Relaxed structures from a DFT study of these cases:
- tetraisopropoxohafnium adsorbed on a full inhibitor layer of butanethiol (bound by BuSH → C4H9S* + ½ H2; 6.1 per nm²) on bare Cu(111)
- the reaction [C4H9S]* + Hf(OiPr)4 → OiPr* + [C4H9S]Hf(OiPr)3* (Hf(OiPr)4 = tetraisopropoxohafnium) at a full inhibitor layer of butanethiol (bound by BuSH → C4H9S* + ½ H2; 6.1 per nm²) on bare Cu(111)
- the reaction Hf(OiPr)4 → C12H27HfO4* + H* (by C-H scission; Hf(OiPr)4 = tetraisopropoxohafnium) at a full inhibitor layer of butanethiol (bound by BuSH → C4H9S* + ½ H2; 6.1 per nm²) on bare Cu(111)
- the reaction Hf(OiPr)4 → Hf(OiPr)3* + OiPr* (Hf(OiPr)4 = tetraisopropoxohafnium) at a full inhibitor layer of butanethiol (bound by BuSH → C4H9S* + ½ H2; 6.1 per nm²) on bare Cu(111)
- tetraisopropoxohafnium adsorbed on a full inhibitor layer of butanethiol (bound by BuSH → C4H9S* + ½ H2; 6.1 per nm²), less one molecule per cell, on bare Cu(111)
- the reaction Hf(OiPr)4 → C12H27HfO4* + H* (by C-H scission; Hf(OiPr)4 = tetraisopropoxohafnium) at a full inhibitor layer of butanethiol (bound by BuSH → C4H9S* + ½ H2; 6.1 per nm²), less one molecule per cell, on bare Cu(111)
- the reaction [C4H9S]* + Hf(OiPr)4 → OiPr* + [C4H9S]Hf(OiPr)3 (Hf(OiPr)4 = tetraisopropoxohafnium) at a full inhibitor layer of butanethiol (bound by BuSH → C4H9S* + ½ H2; 6.1 per nm²), less one molecule per cell, on bare Cu(111)

They can include metastable forms and reference structures, such as a clean host or a free molecule. Learned potentials proposed many of the starting structures, and made any amorphous part.

A slab (C48Cu108H109HfO4S9), relaxed in r2SCAN+rVV10 with the first 54 atoms held:
279
Lattice="13.0813 0 0 -6.5407 11.3288 0 0 0 35" pbc="T T F"
Cu 2.907 0 6
Cu 7.267 0 6
Cu 11.628 0 6
Cu 0.727 1.259 6
Cu 5.087 1.259 6
Cu 9.448 1.259 6
Cu -1.454 2.518 6
Cu 2.907 2.518 6
Cu 7.267 2.518 6
Cu 0.727 3.776 6
Cu 5.087 3.776 6
Cu 9.448 3.776 6
Cu -1.454 5.035 6
Cu 2.907 5.035 6
Cu 7.267 5.035 6
Cu -3.634 6.294 6
Cu 0.727 6.294 6
Cu 5.087 6.294 6
Cu -1.454 7.553 6
Cu 2.907 7.553 6
Cu 7.267 7.553 6
Cu -3.634 8.811 6
Cu 0.727 8.811 6
Cu 5.087 8.811 6
Cu -5.814 10.07 6
Cu -1.453 10.07 6
Cu 2.907 10.07 6
Cu 1.454 0 8.055
Cu 5.814 0 8.055
Cu 10.174 0 8.055
Cu -0.727 1.259 8.055
Cu 3.634 1.259 8.055
Cu 7.994 1.259 8.055
Cu 1.454 2.518 8.055
Cu 5.814 2.518 8.055
Cu 10.174 2.518 8.055
Cu -0.727 3.776 8.055
Cu 3.634 3.776 8.055
Cu 7.994 3.776 8.055
Cu -2.907 5.035 8.055
Cu 1.454 5.035 8.055
Cu 5.814 5.035 8.055
Cu -0.727 6.294 8.055
Cu 3.634 6.294 8.055
Cu 7.994 6.294 8.055
Cu -2.907 7.553 8.055
Cu 1.454 7.553 8.055
Cu 5.814 7.553 8.055
Cu -5.087 8.811 8.055
Cu -0.727 8.811 8.055
Cu 3.634 8.811 8.055
Cu -2.907 10.07 8.055
Cu 1.454 10.07 8.055
Cu 5.814 10.07 8.055
Cu 2.165 1.248 10.136
Cu 6.525 1.247 10.135
Cu 10.886 1.248 10.136
Cu -0.005 2.514 10.095
Cu 4.356 2.513 10.096
Cu 8.716 2.514 10.092
Cu 2.178 3.756 10.096
Cu 6.538 3.756 10.094
Cu 10.899 3.757 10.094
Cu -0.013 5.024 10.135
Cu 4.345 5.024 10.133
Cu 8.707 5.024 10.133
Cu -2.183 6.291 10.094
Cu 2.177 6.291 10.096
Cu 6.537 6.292 10.092
Cu -0.001 7.532 10.096
Cu 4.358 7.532 10.095
Cu 8.719 7.532 10.092
Cu -2.192 8.8 10.133
Cu 2.167 8.8 10.133
Cu 6.527 8.8 10.133
Cu -4.365 10.068 10.092
Cu -0.004 10.067 10.094
Cu 4.357 10.068 10.092
Cu -2.182 11.309 10.097
Cu 2.178 11.308 10.094
Cu 6.538 11.309 10.098
Cu 9.448 1.252 12.149
Cu -1.449 2.558 12.145
Cu 2.915 2.557 12.147
Cu 7.276 2.56 12.143
Cu 0.733 3.721 12.147
Cu 5.096 3.72 12.145
Cu 9.454 3.722 12.143
Cu -1.448 5.031 12.147
Cu 2.913 5.028 12.15
Cu 7.27 5.03 12.145
Cu -3.624 6.334 12.145
Cu 0.735 6.334 12.148
Cu 5.098 6.335 12.145
Cu 2.918 7.499 12.15
Cu 7.278 7.499 12.146
Cu -3.627 8.805 12.138
Cu 0.739 8.804 12.145
Cu 5.093 8.806 12.144
Cu -5.805 10.108 12.147
Cu -1.445 10.105 12.148
Cu 2.919 10.11 12.144
Cu -3.625 11.273 12.146
Cu 0.737 11.27 12.145
Cu 5.094 11.275 12.148
Cu 0.733 1.251 12.154
Cu 5.091 1.25 12.155
Cu -1.445 7.504 12.15
S 3.561 1.25 13.923
S 12.295 1.248 13.919
S 7.901 1.255 13.914
S 1.395 5.026 13.92
S 5.733 5.027 13.915
S 10.114 5.018 13.915
S -0.746 8.811 13.924
S 3.578 8.804 13.922
S 7.944 8.801 13.914
H 9.708 2.145 15.232
H 7.563 4.179 15.234
H -3.321 7.904 15.217
H 5.367 7.859 15.225
H 5.435 9.628 15.217
H -3.307 9.674 15.212
H 5.325 0.347 15.29
H 0.994 0.36 15.276
H 9.68 0.375 15.276
H 0.963 2.13 15.315
H 5.342 2.117 15.288
H -1.181 4.116 15.258
H 3.202 4.173 15.265
C 6.902 5.041 15.35
H -1.171 5.887 15.26
H 3.164 5.943 15.265
H 7.505 5.948 15.255
H 1.06 7.943 15.26
C -3.945 8.794 15.329
C 4.77 8.769 15.337
H 1.041 9.713 15.263
C 0.343 1.232 15.386
C 4.699 1.239 15.383
C 9.061 1.273 15.355
C -1.81 5.005 15.359
C 2.549 5.044 15.367
C 0.417 8.821 15.366
C 8.266 1.317 16.646
H 7.618 2.203 16.642
C -2.608 5.011 16.648
C 6.12 5.001 16.649
C -4.706 8.805 16.64
H 11.962 0.303 16.654
H 3.219 0.383 16.683
H 7.592 0.453 16.689
C -0.471 1.187 16.666
C 3.895 1.247 16.671
H -1.145 2.052 16.699
H 3.248 2.133 16.692
H 1.137 4.13 16.703
H 5.511 4.088 16.679
H 9.819 4.132 16.676
C 1.764 5.029 16.665
H 5.41 5.836 16.672
H -3.277 5.881 16.653
H 1.072 5.88 16.682
H -1.026 7.931 16.678
H 7.703 7.939 16.678
H 3.308 7.97 16.692
C -0.367 8.807 16.664
C 4.019 8.804 16.655
H -5.354 9.689 16.676
H -1.029 9.68 16.696
H 3.414 9.718 16.706
H 9.844 2.183 17.829
H 7.733 4.228 17.846
H -1.063 5.91 17.842
H 3.287 5.983 17.849
H 7.629 5.97 17.835
H 5.545 7.818 17.81
H -3.125 7.92 17.799
H 5.673 9.56 17.807
H -3.122 9.666 17.815
H 1.094 0.325 17.865
H 5.422 0.339 17.886
H 9.78 0.44 17.9
C 0.396 1.167 17.921
C 4.777 1.225 17.916
C 9.15 1.337 17.887
H 1.022 2.068 17.945
H 5.456 2.085 17.895
H -1.074 4.163 17.907
H 3.369 4.238 17.864
C -1.73 5.042 17.894
C 2.668 5.08 17.893
C 7.021 5.06 17.878
H 1.19 7.924 17.86
C 4.951 8.738 17.862
C -3.784 8.794 17.854
C 0.523 8.793 17.904
H 1.179 9.672 17.897
H 12.058 0.158 19.224
C -0.422 1.072 19.203
C 3.975 1.233 19.211
C 8.349 1.42 19.179
H 7.759 2.34 19.218
C 6.241 5.023 19.185
C -2.547 5.099 19.178
C 1.889 5.053 19.202
H -3.238 5.947 19.163
H -0.945 7.887 19.224
C -4.542 8.782 19.173
C -0.283 8.758 19.197
C 4.206 8.801 19.188
H 3.313 0.363 19.27
H 7.649 0.583 19.257
H 11.967 1.914 19.299
H 3.346 2.126 19.281
H 1.307 4.131 19.295
H 5.653 4.104 19.268
H 9.938 4.192 19.313
H 1.187 5.89 19.262
H 5.543 5.863 19.252
H 7.896 7.9 19.253
H 3.484 7.983 19.277
H -0.911 9.648 19.295
H -5.186 9.663 19.267
H 3.653 9.739 19.282
H 6.909 5.071 20.048
H 4.89 8.739 20.038
H -3.861 8.775 20.027
H 0.218 1.068 20.09
H 4.629 1.215 20.087
H 9.001 1.393 20.055
H 2.559 5.114 20.063
H -1.906 5.208 20.054
H 0.368 8.709 20.073
H 2.025 10.254 20.716
H -0.508 3.598 20.878
H 6.894 8.817 21.451
H -4.562 10.824 21.583
C 2.186 10.412 21.791
H 7.38 0.769 21.875
H 1.269 2.174 21.869
O 3.334 11.216 21.931
C -0.471 3.455 21.967
H 3.285 8.567 22.023
H 1.648 3.89 22.091
H 0.067 10.539 22.212
O -1.345 2.398 22.285
H -0.353 5.587 22.316
H 1.544 8.413 22.318
C 0.952 3.094 22.363
H -1.995 4.921 22.411
C 0.974 11.131 22.361
C 7.034 8.659 22.523
C 2.412 9.062 22.452
C -0.946 4.73 22.646
C -4.433 10.597 22.644
H 7.837 7.931 22.664
H -3.588 9.913 22.752
H 6.112 8.246 22.936
Hf 11.288 0.664 23.001
O 6.306 10.877 23.043
H 2.342 0.195 23.169
C -5.706 9.977 23.2
H 1.009 2.939 23.445
H 1.109 11.296 23.433
H 2.578 9.194 23.526
H -0.847 4.636 23.73
H -5.572 9.798 24.277
O 10.649 0.859 24.801
H 10.299 3.472 25.2
H 8.249 1.924 25.283
C 10.23 1.473 25.995
H -1.27 2.941 25.952
C 10.724 2.91 26.036
H 8.392 0.343 26.069
C 8.717 1.383 26.109
H 10.681 0.917 26.829
H 8.372 1.819 27.049
H 10.433 3.398 26.968

A slab (C36Cu108H81S9), relaxed in r2SCAN+rVV10 with the first 54 atoms held:
234
Lattice="13.0813 0 0 -6.5407 11.3288 0 0 0 27.5" pbc="T T F"
Cu 2.907 0 6
Cu 7.267 0 6
Cu 11.628 0 6
Cu 0.727 1.259 6
Cu 5.087 1.259 6
Cu 9.448 1.259 6
Cu -1.454 2.518 6
Cu 2.907 2.518 6
Cu 7.267 2.518 6
Cu 0.727 3.776 6
Cu 5.087 3.776 6
Cu 9.448 3.776 6
Cu -1.454 5.035 6
Cu 2.907 5.035 6
Cu 7.267 5.035 6
Cu -3.634 6.294 6
Cu 0.727 6.294 6
Cu 5.087 6.294 6
Cu -1.454 7.553 6
Cu 2.907 7.553 6
Cu 7.267 7.553 6
Cu -3.634 8.811 6
Cu 0.727 8.811 6
Cu 5.087 8.811 6
Cu -5.814 10.07 6
Cu -1.453 10.07 6
Cu 2.907 10.07 6
Cu 1.454 0 8.055
Cu 5.814 0 8.055
Cu 10.174 0 8.055
Cu -0.727 1.259 8.055
Cu 3.634 1.259 8.055
Cu 7.994 1.259 8.055
Cu 1.454 2.518 8.055
Cu 5.814 2.518 8.055
Cu 10.174 2.518 8.055
Cu -0.727 3.776 8.055
Cu 3.634 3.776 8.055
Cu 7.994 3.776 8.055
Cu -2.907 5.035 8.055
Cu 1.454 5.035 8.055
Cu 5.814 5.035 8.055
Cu -0.727 6.294 8.055
Cu 3.634 6.294 8.055
Cu 7.994 6.294 8.055
Cu -2.907 7.553 8.055
Cu 1.454 7.553 8.055
Cu 5.814 7.553 8.055
Cu -5.087 8.811 8.055
Cu -0.727 8.811 8.055
Cu 3.634 8.811 8.055
Cu -2.907 10.07 8.055
Cu 1.454 10.07 8.055
Cu 5.814 10.07 8.055
Cu 2.173 1.238 10.129
Cu 6.53 1.259 10.139
Cu 10.895 1.253 10.138
Cu 0.003 2.519 10.123
Cu 4.362 2.52 10.101
Cu 8.714 2.512 10.074
Cu 2.163 3.748 10.107
Cu 6.536 3.768 10.102
Cu 10.908 3.751 10.095
Cu -0.012 5.021 10.105
Cu 4.363 5.03 10.106
Cu 8.684 5.039 10.098
Cu -2.19 6.314 10.108
Cu 2.161 6.299 10.095
Cu 6.538 6.311 10.093
Cu -0.011 7.517 10.112
Cu 4.366 7.535 10.092
Cu 8.687 7.539 10.088
Cu -2.205 8.801 10.13
Cu 2.175 8.809 10.107
Cu 6.524 8.781 10.121
Cu -4.365 10.053 10.104
Cu -0.003 10.075 10.095
Cu 4.369 10.064 10.098
Cu -2.173 11.299 10.103
Cu 2.189 11.315 10.102
Cu 6.551 11.299 10.103
Cu 0.734 1.249 12.144
Cu 5.084 1.239 12.145
Cu 9.442 1.303 12.149
Cu 2.906 2.578 12.149
Cu 7.286 2.589 12.143
Cu 9.444 3.83 12.09
Cu 2.921 5.028 12.072
Cu -1.499 5.053 12.1
Cu 7.279 5.082 12.127
Cu 5.117 6.335 12.119
Cu 9.428 6.286 12.108
Cu 2.916 7.476 12.134
Cu -3.661 8.738 12.135
Cu 0.74 8.774 12.088
Cu 5.088 8.799 12.143
Cu 2.91 10.126 12.146
Cu -3.634 11.224 12.131
Cu 0.727 11.256 12.149
Cu 5.092 11.278 12.127
Cu -1.49 2.612 12.194
Cu 5.097 3.736 12.169
Cu 0.731 3.778 12.211
Cu 0.741 6.289 12.202
Cu -1.455 7.495 12.205
Cu 7.248 10.033 12.151
Cu -1.419 10.054 12.171
S 7.773 8.436 13.654
S 3.497 1.218 13.873
S 7.891 1.238 13.898
S 12.307 1.267 13.884
S 5.804 5.048 13.911
S 3.507 8.805 13.89
S -1.382 8.804 14.045
S 0.623 5.052 14.101
H 0.751 7.94 14.83
H 2.742 4.156 14.882
H 2.744 5.926 14.9
H 7.597 3.882 15.034
H -3.99 9.916 15.035
C 2.152 5.039 15.145
H 7.856 5.641 15.052
H 5.446 8.095 15.138
H 0.612 9.69 15.093
H 5.242 0.256 15.21
H 9.679 0.285 15.202
H 5.303 2.03 15.235
H 0.826 2.441 15.221
C 7.122 4.85 15.213
C 0.083 8.736 15.17
H 5.244 9.863 15.162
H 1.051 0.689 15.331
C 4.643 1.164 15.323
C 9.042 1.161 15.347
H 9.672 2.053 15.301
C 4.726 8.906 15.272
C -4.786 9.2 15.251
C 0.311 1.489 15.365
H 7.43 9.743 15.644
H -3.524 7.553 15.72
C -4.307 8.131 16.222
H 7.953 7.438 16.436
H 7.622 0.186 16.626
H 3.169 0.316 16.63
H 11.917 0.579 16.629
C 8.241 1.091 16.633
C 3.852 1.172 16.615
C -0.507 1.456 16.641
H 5.684 4.151 16.624
C 6.456 4.929 16.571
C 1.758 5.023 16.614
H 5.919 5.883 16.648
H -0.895 7.478 16.603
H 3.439 7.841 16.593
C -0.427 8.472 16.577
C 3.979 8.794 16.583
H 3.218 9.581 16.638
H 7.54 1.932 16.669
H 3.217 2.065 16.651
H -1.164 2.333 16.678
H 1.111 4.16 16.807
H 1.146 5.906 16.832
H -1.221 9.188 16.809
H 3.568 4.095 17.309
H 3.617 5.836 17.342
H -3.169 9.593 17.323
H 1.513 7.954 17.37
C 2.966 4.979 17.544
C -3.762 8.697 17.537
C 0.653 8.566 17.645
H 7.952 3.847 17.692
H 5.668 8.095 17.707
H 1.021 9.595 17.714
H 5.38 0.228 17.8
H 9.829 0.272 17.837
H 1.066 0.561 17.801
C 4.754 1.129 17.844
H 5.448 1.976 17.813
C 7.393 4.787 17.766
H 8.143 5.585 17.769
C 4.901 8.872 17.788
H 5.439 9.827 17.764
C 9.125 1.111 17.876
C 0.373 1.404 17.888
H 9.74 2.017 17.864
H 1.001 2.3 17.932
H -3.066 7.96 17.96
H -5.525 9.756 18.255
C -4.806 9.009 18.596
H 7.727 8.105 18.872
C 2.584 4.952 19.016
H 0.006 7.007 18.969
C 0.166 8.121 19.02
C 3.969 1.152 19.148
H 5.882 4.005 19.117
C 6.606 4.825 19.07
C 4.161 8.731 19.111
H 7.712 0.151 19.221
H 3.287 0.3 19.211
H 12.074 0.344 19.186
C 8.326 1.056 19.171
C -0.435 1.276 19.172
H 3.367 2.061 19.225
H 1.972 4.077 19.249
H 6.044 5.762 19.153
H 3.646 7.768 19.167
H 3.411 9.519 19.228
H 7.652 1.913 19.253
H -1.146 2.099 19.272
H 1.999 5.835 19.293
H -0.748 8.7 19.305
H 10.46 4.043 19.475
H -4.337 9.388 19.508
H 3.465 4.924 19.66
Cu -1.609 7.085 19.666
H 0.901 8.281 19.81
H 7.261 4.765 19.939
H 4.631 1.118 20.016
H 8.982 1.063 20.044
H 4.845 8.791 19.96
H 0.211 1.283 20.052
H -0.179 4.164 20.089
S -3.31 6.163 20.447
C 10.195 4.373 20.484
H 9.258 3.874 20.746
C -0.41 4.462 21.12
H -0.41 5.561 21.13
H 11.298 2.874 21.53
C -1.804 3.971 21.477
H 1.651 4.332 21.806
H 0.714 2.855 22.05
C 0.663 3.947 22.067
H -2.078 4.33 22.474
H 0.449 4.249 23.095

A slab (C48Cu108H109HfO4S9), relaxed in r2SCAN+rVV10 with the first 54 atoms held:
279
Lattice="13.0813 0 0 -6.5407 11.3288 0 0 0 35" pbc="T T F"
Cu 2.907 0 6
Cu 7.267 0 6
Cu 11.628 0 6
Cu 0.727 1.259 6
Cu 5.087 1.259 6
Cu 9.448 1.259 6
Cu -1.454 2.518 6
Cu 2.907 2.518 6
Cu 7.267 2.518 6
Cu 0.727 3.776 6
Cu 5.087 3.776 6
Cu 9.448 3.776 6
Cu -1.454 5.035 6
Cu 2.907 5.035 6
Cu 7.267 5.035 6
Cu -3.634 6.294 6
Cu 0.727 6.294 6
Cu 5.087 6.294 6
Cu -1.454 7.553 6
Cu 2.907 7.553 6
Cu 7.267 7.553 6
Cu -3.634 8.811 6
Cu 0.727 8.811 6
Cu 5.087 8.811 6
Cu -5.814 10.07 6
Cu -1.453 10.07 6
Cu 2.907 10.07 6
Cu 1.454 0 8.055
Cu 5.814 0 8.055
Cu 10.174 0 8.055
Cu -0.727 1.259 8.055
Cu 3.634 1.259 8.055
Cu 7.994 1.259 8.055
Cu 1.454 2.518 8.055
Cu 5.814 2.518 8.055
Cu 10.174 2.518 8.055
Cu -0.727 3.776 8.055
Cu 3.634 3.776 8.055
Cu 7.994 3.776 8.055
Cu -2.907 5.035 8.055
Cu 1.454 5.035 8.055
Cu 5.814 5.035 8.055
Cu -0.727 6.294 8.055
Cu 3.634 6.294 8.055
Cu 7.994 6.294 8.055
Cu -2.907 7.553 8.055
Cu 1.454 7.553 8.055
Cu 5.814 7.553 8.055
Cu -5.087 8.811 8.055
Cu -0.727 8.811 8.055
Cu 3.634 8.811 8.055
Cu -2.907 10.07 8.055
Cu 1.454 10.07 8.055
Cu 5.814 10.07 8.055
Cu 2.165 1.241 10.131
Cu 6.53 1.258 10.145
Cu -0.001 2.506 10.125
Cu 4.357 2.52 10.097
Cu 8.716 2.511 10.078
Cu 2.158 3.745 10.104
Cu 10.902 3.742 10.097
Cu 6.538 3.77 10.105
Cu -0.023 5.018 10.108
Cu 4.357 5.027 10.103
Cu 8.68 5.049 10.12
Cu -2.214 6.307 10.124
Cu 2.156 6.295 10.101
Cu 6.536 6.308 10.1
Cu -0.002 7.517 10.109
Cu 4.358 7.531 10.083
Cu 8.686 7.544 10.067
Cu -2.161 8.806 10.091
Cu 2.172 8.808 10.125
Cu 6.523 8.775 10.127
Cu -4.365 10.06 10.091
Cu 0.015 10.078 10.087
Cu 4.367 10.061 10.093
Cu -2.18 11.316 10.091
Cu 2.192 11.316 10.106
Cu 6.558 11.275 10.118
Cu 10.901 1.239 10.151
Cu -3.55 8.783 12.039
Cu 5.082 1.26 12.149
Cu 9.429 3.845 12.097
Cu -1.533 5.041 12.105
Cu 2.906 5.014 12.078
Cu 5.095 6.337 12.108
Cu 2.902 7.471 12.138
Cu 0.744 8.781 12.127
Cu 5.081 8.783 12.117
Cu -1.426 10.117 12.113
Cu 2.92 10.132 12.147
Cu -3.647 11.234 12.137
Cu 5.139 11.228 12.144
Cu 0.726 1.203 12.156
Cu 9.453 1.303 12.162
Cu -1.493 2.599 12.192
Cu 2.888 2.56 12.151
Cu 7.285 2.59 12.15
Cu 0.72 3.749 12.202
Cu 5.078 3.73 12.156
Cu 7.247 5.073 12.157
Cu 0.74 6.264 12.199
Cu 9.352 6.346 12.19
Cu -1.453 7.455 12.171
Cu 7.309 9.9 12.195
Cu 0.739 11.278 12.153
S 8.077 8.067 13.567
S 3.524 1.198 13.891
S 7.911 1.248 13.92
S 12.255 1.24 13.894
S 5.702 5.052 13.902
S -0.784 8.813 13.872
S 3.59 8.798 13.879
S 0.576 5.012 14.084
H -3.472 9.411 14.872
H 2.617 4.095 15.032
H 2.673 5.863 14.98
H 7.463 3.944 15.127
H 1.032 7.868 15.13
C -4.031 8.494 15.079
H 0.932 2.266 15.172
C 2.037 5.004 15.22
H 7.62 5.714 15.208
H -3.3 7.688 15.195
H 5.457 8.034 15.189
H 0.999 9.636 15.246
H 5.304 9.804 15.226
H 5.225 0.189 15.261
H 9.652 0.27 15.269
H 5.347 1.957 15.262
H 9.683 2.037 15.349
C 6.919 4.879 15.289
C 0.386 8.732 15.3
C 4.755 8.862 15.314
H 0.926 0.506 15.367
C 4.654 1.117 15.356
C 9.031 1.161 15.395
C 0.295 1.398 15.356
H 7.528 9.503 16.208
C -4.873 8.651 16.328
H 7.574 7.769 16.473
H 3.113 0.36 16.644
C 3.846 1.176 16.638
C -0.515 1.545 16.63
H -1.102 2.47 16.578
H 5.424 4.062 16.58
C 6.144 4.889 16.591
H 5.541 5.805 16.637
H -0.956 7.695 16.609
H 3.391 7.835 16.606
C -0.379 8.627 16.603
C 3.976 8.762 16.612
H 7.565 0.238 16.668
H 11.844 0.723 16.702
C 8.211 1.124 16.671
H 7.534 1.986 16.69
H 3.262 2.103 16.654
C 1.527 5.063 16.652
H -1.112 9.44 16.665
H 3.246 9.579 16.666
H 0.821 4.241 16.814
H 0.945 5.982 16.788
H -3.282 9.668 17.36
H 3.222 4.081 17.546
H 3.342 5.822 17.531
C -3.993 8.859 17.558
C 2.639 4.997 17.693
H 1.299 7.895 17.74
H -3.387 7.962 17.73
H 1.105 2.359 17.797
H 7.62 3.886 17.802
C 7.008 4.794 17.841
H 5.621 7.991 17.757
C 0.536 8.676 17.823
C 4.879 8.792 17.84
H 1.083 9.626 17.828
H 5.452 9.728 17.845
H 5.297 0.161 17.863
H 9.757 0.268 17.901
H 0.948 0.628 17.908
C 4.719 1.092 17.886
C 9.08 1.131 17.926
C 0.367 1.555 17.874
H 5.458 1.902 17.863
H 9.725 2.017 17.909
H 7.711 5.634 17.874
H -5.402 10.083 18.649
C -4.795 9.188 18.804
H -1.012 2.642 19.145
H 5.407 3.985 19.067
C 6.145 4.794 19.096
C 2.109 5.042 19.119
H -0.784 7.569 19.135
H 7.604 8.375 19.066
C -0.233 8.517 19.125
H 3.181 0.354 19.228
C 8.268 1.107 19.216
C 3.916 1.162 19.179
C -0.434 1.713 19.16
H 5.592 5.736 19.179
H 3.551 7.711 19.174
C 4.119 8.646 19.152
H 7.627 0.222 19.27
H 11.938 0.889 19.288
H 7.616 1.983 19.289
H 3.373 2.11 19.255
H 1.443 4.197 19.318
H 1.537 5.957 19.3
H -0.962 9.318 19.272
H 3.406 9.463 19.293
H -4.146 9.375 19.667
H 2.921 5.001 19.85
H 0.217 1.737 20.038
H 9.932 4.095 20.029
H 6.735 4.681 20.007
H 0.426 8.525 19.997
H 4.803 8.642 20.006
H 4.56 1.065 20.055
H 8.918 1.101 20.095
H -0.743 4.731 20.358
S 9.089 6.273 20.447
H 6.736 10.538 20.653
C 9.681 4.598 20.968
H 4.583 6.013 21.238
H -1.074 6.245 21.179
Cu -2.835 7.875 21.184
C -0.934 5.168 21.345
H 8.817 4.087 21.396
O -2.107 9.426 21.665
C 6.834 10.36 21.73
H 5.219 3.695 21.834
H 1.167 5.396 21.822
H -4.129 10.787 21.791
C -2.215 4.577 21.918
O 7.057 8.97 21.892
H 4.696 10.176 22.001
H 1.367 0.874 22.066
H 11.043 3.525 22.18
H 0.05 10.81 22.224
H 11.871 0.479 22.264
C 0.268 4.95 22.251
C 4.849 5.775 22.278
C -5.054 11.134 22.259
H 0.463 3.884 22.4
H 3.564 4.04 22.362
Hf 7.723 7.263 22.371
C 5.532 10.745 22.411
H 5.15 0.467 22.508
C 4.615 4.294 22.517
O 6.223 6.069 22.451
H -2.481 5.091 22.85
H -0.002 8.305 22.891
C -0.796 10.967 22.898
H 4.219 7.707 23.004
C -1.644 9.702 22.958
H 2.954 6.468 23.057
H 0.106 5.401 23.234
C 4.021 6.651 23.202
H -4.968 10.989 23.34
H 4.888 4.032 23.542
C -0.855 8.531 23.538
H 5.595 10.549 23.484
H -1.492 7.641 23.586
H -2.5 9.898 23.634
H -0.415 11.243 23.884
O 8.602 7.218 24.063
H 4.27 6.437 24.245
H -0.483 8.745 24.545
H -3.249 8.268 25.292
H -2.597 5.881 25.352
C -4.027 7.497 25.371
H 7.48 8.927 25.729
H 8.906 5.454 26.033
C -3.421 6.24 25.969
C 7.898 8.034 26.197
H 7.112 7.279 26.273
H -3.039 6.439 26.972
H 8.227 8.295 27.205
